Relaxed structures: Fm-3m Al(111) on Cmcm HfSi2(021)

9 cells of Al(111) on 2 of HfSi2(021), with [2-31] along [100]; the film is strained by −0.3% and −3.5% in the plane and +1.7% along its normal. The learned potential PET-MAD placed the film on the substrate, for up to three pairs of terminations. DFT then relaxed up to 6 Å on each side of the interface, with the rest of the substrate held and the rest of the film rigid, and the same atoms of each slab alone.

The interface (Al54Hf16Si32), relaxed in r2SCAN+rVV10:
102
Lattice="-7.299 0 0 1.8248 -8.1304 0 0 0 40.32" pbc="T T F"
Si -3.645 -3.182 7.407
Si 0.004 -3.182 7.407
Si -3.647 -6.95 7.844
Si 0.003 -6.95 7.844
Hf -5.472 -1.442 8.517
Hf -1.822 -1.442 8.517
Hf -5.474 -4.927 8.687
Hf -1.825 -4.927 8.687
Si -5.472 -7.652 9.345
Si -1.822 -7.652 9.345
Si -3.648 -2.999 9.731
Si 0.001 -2.999 9.731
Si -3.65 -5.202 10.652
Si 0 -5.202 10.652
Si -5.474 -0.407 11.072
Si -1.824 -0.407 11.072
Hf -5.474 -3.094 11.721
Hf -1.824 -3.094 11.721
Hf -5.475 -6.647 11.992
Hf -1.826 -6.647 11.992
Si -3.65 -1.217 12.655
Si 0 -1.217 12.655
Si -3.649 -4.587 13.003
Si 0 -4.587 13.003
Si -3.649 -6.79 13.935
Si 0 -6.79 13.935
Si -5.475 -2.043 14.3
Si -1.826 -2.045 14.298
Hf -5.475 -4.737 14.982
Hf -1.826 -4.74 14.974
Hf -3.655 -0.147 15.215
Hf -0.008 -0.144 15.213
Si -3.652 -2.845 15.918
Si 0 -2.848 15.918
Si -3.652 -6.239 16.267
Si -0.001 -6.242 16.267
Si -5.5 -0.352 17.142
Si -1.832 -0.349 17.151
Si -5.472 -3.676 17.597
Si -1.833 -3.676 17.564
Hf -5.48 -6.383 18.239
Hf -1.833 -6.42 18.214
Hf -0.017 -1.8 18.501
Hf -3.687 -1.74 18.476
Si -0.01 -4.507 19.057
Si -3.61 -4.447 19.138
Si 0.043 -8.099 19.458
Si -3.691 -8.038 19.451
Al -5.591 -1.859 21.134
Al 0.221 -6.308 21.215
Al -2.368 -5.463 21.239
Al -3.005 -2.793 21.203
Al -3.611 -0.05 21.232
Al -5.064 -4.593 21.288
Al -0.338 -3.59 21.342
Al -0.896 -1.022 21.492
Al -4.502 -7.191 21.566
Al -1.314 -6.684 23.612
Al 0.725 -4.879 23.65
Al -1.918 -3.999 23.627
Al -4.532 -3.074 23.581
Al -2.532 -1.278 23.647
Al -5.156 -0.387 23.644
Al 1.295 -7.59 23.728
Al -3.945 -5.773 23.711
Al 0.138 -2.189 23.72
Al -0.26 -7.869 25.998
Al -2.895 -6.965 25.998
Al -5.531 -6.062 25.998
Al -0.868 -5.159 25.998
Al -3.504 -4.255 25.998
Al -6.139 -3.352 25.998
Al -1.476 -2.449 25.998
Al -4.112 -1.545 25.998
Al -6.748 -0.642 25.998
Al -4.45 -7.267 28.334
Al 0.213 -6.363 28.334
Al -2.422 -5.46 28.334
Al -5.058 -4.556 28.334
Al -0.395 -3.653 28.334
Al -3.031 -2.75 28.334
Al -5.666 -1.846 28.334
Al -1.003 -0.943 28.334
Al -3.639 -0.04 28.334
Al 1.284 -7.555 30.662
Al -1.352 -6.652 30.662
Al -3.988 -5.748 30.662
Al 0.676 -4.845 30.662
Al -1.96 -3.941 30.662
Al -4.596 -3.038 30.662
Al 0.067 -2.135 30.662
Al -2.568 -1.231 30.662
Al -5.204 -0.328 30.662
Al -0.282 -7.847 33.014
Al -2.918 -6.944 33.014
Al -5.554 -6.04 33.014
Al -0.89 -5.137 33.014
Al -3.526 -4.234 33.014
Al -6.162 -3.33 33.014
Al -1.499 -2.427 33.014
Al -4.134 -1.524 33.014
Al -6.77 -0.62 33.014

The strained slab of Fm-3m Al(111) alone (Al54), relaxed in r2SCAN+rVV10:
54
Lattice="-7.299 0 0 1.8248 -8.1304 0 0 0 25.6" pbc="T T F"
Al -4.41 -7.327 6.954
Al 0.254 -6.423 6.954
Al -2.382 -5.52 6.954
Al -5.018 -4.616 6.954
Al -0.354 -3.713 6.954
Al -2.99 -2.81 6.954
Al -5.626 -1.906 6.954
Al -0.963 -1.003 6.954
Al -3.598 -0.1 6.954
Al 1.307 -7.603 9.287
Al -1.329 -6.699 9.287
Al -3.965 -5.796 9.287
Al 0.699 -4.892 9.287
Al -1.937 -3.989 9.287
Al -4.573 -3.086 9.287
Al 0.09 -2.182 9.287
Al -2.545 -1.279 9.287
Al -5.181 -0.376 9.287
Al -0.259 -7.902 11.632
Al -2.895 -6.999 11.632
Al -5.531 -6.096 11.632
Al -0.868 -5.192 11.632
Al -3.503 -4.289 11.632
Al -6.139 -3.385 11.632
Al -1.476 -2.482 11.632
Al -4.112 -1.579 11.632
Al -6.747 -0.675 11.632
Al -4.449 -7.3 13.967
Al 0.214 -6.397 13.967
Al -2.422 -5.493 13.967
Al -5.058 -4.59 13.967
Al -0.394 -3.687 13.967
Al -3.03 -2.783 13.967
Al -5.666 -1.88 13.967
Al -1.003 -0.977 13.967
Al -3.638 -0.073 13.967
Al 1.284 -7.588 16.295
Al -1.352 -6.685 16.295
Al -3.987 -5.782 16.295
Al 0.676 -4.878 16.295
Al -1.96 -3.975 16.295
Al -4.596 -3.071 16.295
Al 0.068 -2.168 16.295
Al -2.568 -1.265 16.295
Al -5.204 -0.361 16.295
Al -0.282 -7.881 18.648
Al -2.918 -6.977 18.648
Al -5.553 -6.074 18.648
Al -0.89 -5.171 18.648
Al -3.526 -4.267 18.648
Al -6.162 -3.364 18.648
Al -1.498 -2.461 18.648
Al -4.134 -1.557 18.648
Al -6.77 -0.654 18.648
